Relaxed point defects in Ag11V12O36 (C2)

Each is one defect in a periodic cell, named by the atoms that it adds and removes. Nearby atoms may have rearranged, and its site needn't be the most stable one. Unless it was free, the lattice is the bulk crystal's, which may come from another functional.

One O vacancy (Ag22O71V24), relaxed in r2SCAN:
117
Lattice="0 -9.9416 0 -10.6661 0 0.0117 -4.3859 -19.8833 -16.1777" pbc="T T T"
Ag -9.687 -25.503 -16.154
V -6.349 -24.067 -16.085
V -10.604 -29.17 -15.69
O -6.05 -29.075 -15.698
O -5.96 -22.5 -15.658
O -11.536 -24.06 -15.624
O -10.929 -27.595 -15.441
O -8.882 -19.632 -15.092
O -14.147 -24.546 -14.907
O -11.649 -20.212 -14.765
O -6.355 -25.142 -14.638
O -8.98 -25.63 -13.967
O -14.356 -20.569 -14.037
O -14.27 -17.259 -13.909
O -8.99 -22.276 -13.833
Ag -5.41 -22.313 -13.555
Ag -5.322 -18.762 -13.559
V -14.045 -25.645 -13.489
Ag -10.721 -23.792 -13.525
V -8.668 -20.721 -13.521
V -12.825 -20.627 -13.412
V -7.436 -25.663 -13.349
Ag -10.801 -17.06 -13.292
O -7.1 -20.561 -13.023
O -12.489 -25.461 -12.877
O -12.5 -22.164 -12.909
O -7.073 -17.282 -12.88
O -9.781 -20.095 -12.295
O -4.522 -15.254 -12.187
O -7.382 -24.531 -11.956
O -12.74 -19.518 -12.034
O -4.909 -22.472 -11.436
O -4.705 -19.054 -11.292
O -10.025 -14.071 -11.281
O -10.147 -17.462 -11.221
V -4.519 -14.049 -10.87
Ag -11.839 -22.481 -10.822
Ag -6.445 -20.747 -10.798
V -9.764 -19.026 -10.837
Ag -6.463 -17.437 -10.77
V -3.159 -19.028 -10.696
Ag -11.833 -15.7 -10.682
V -8.48 -14.05 -10.662
O -2.976 -14.021 -10.257
O -8.087 -22.45 -10.179
O -8.22 -19.085 -10.232
O -2.78 -17.487 -10.204
O -10.88 -19.614 -9.588
O -5.587 -14.516 -9.516
O -3.119 -20.187 -9.335
O -8.447 -15.191 -9.28
O -5.88 -17.223 -8.668
O -11.246 -12.355 -8.693
O -5.747 -10.728 -8.584
O -11.069 -15.715 -8.529
V -5.515 -15.684 -8.158
V -10.86 -10.814 -8.203
Ag -7.52 -18.982 -8.064
Ag -2.221 -17.296 -8.098
Ag -2.191 -14.022 -8.058
V -9.51 -15.723 -7.951
Ag -7.496 -12.328 -8.041
V -4.194 -10.743 -7.991
O -3.958 -15.655 -7.568
O -9.323 -10.791 -7.581
O -9.107 -17.257 -7.456
O -3.821 -12.282 -7.49
O -11.967 -10.276 -6.916
O -6.589 -15.205 -6.822
O -9.463 -14.58 -6.576
O -4.175 -9.594 -6.619
O -12.288 -7.572 -5.999
O -6.966 -12.544 -5.894
O -6.818 -9.09 -5.905
O -12.103 -14.124 -5.85
V -11.903 -9.123 -5.542
Ag -3.236 -15.782 -5.361
V -6.567 -14.088 -5.42
Ag -3.241 -12.564 -5.387
Ag -8.618 -10.838 -5.372
V -5.271 -9.095 -5.298
Ag -8.613 -7.542 -5.303
V -10.556 -14.123 -5.24
O -10.357 -9.164 -4.959
O -5.021 -14.105 -4.801
O -4.878 -7.569 -4.782
O -10.173 -12.591 -4.714
O -2.324 -9.662 -4.243
O -7.658 -14.659 -4.136
O -5.293 -10.254 -3.926
O -10.514 -5.368 -3.908
O -2.609 -12.325 -3.284
O -8.055 -7.392 -3.164
O -2.5 -5.797 -3.185
O -7.996 -10.605 -3.143
V -2.197 -10.777 -2.861
Ag -4.267 -7.265 -2.663
V -7.633 -5.837 -2.731
Ag -9.568 -12.469 -2.623
V -6.408 -10.758 -2.637
Ag -9.674 -9.001 -2.553
V -0.942 -5.89 -2.589
Ag -4.356 -3.953 -2.579
O -6.1 -12.299 -2.254
O -0.639 -10.73 -2.269
O -0.599 -7.434 -2.171
O -6.086 -5.834 -2.123
O -3.264 -10.194 -1.553
O -8.693 -5.252 -1.446
O -6.242 -9.613 -1.186
O -0.875 -4.765 -1.185
O -3.605 -7.583 -0.553
O -3.499 -4.209 -0.51
O -9.07 -2.56 -0.49
V -3.17 -9.123 -0.159
Ag -10.647 -0.864 -0.056
V -8.685 -4.129 -0.04
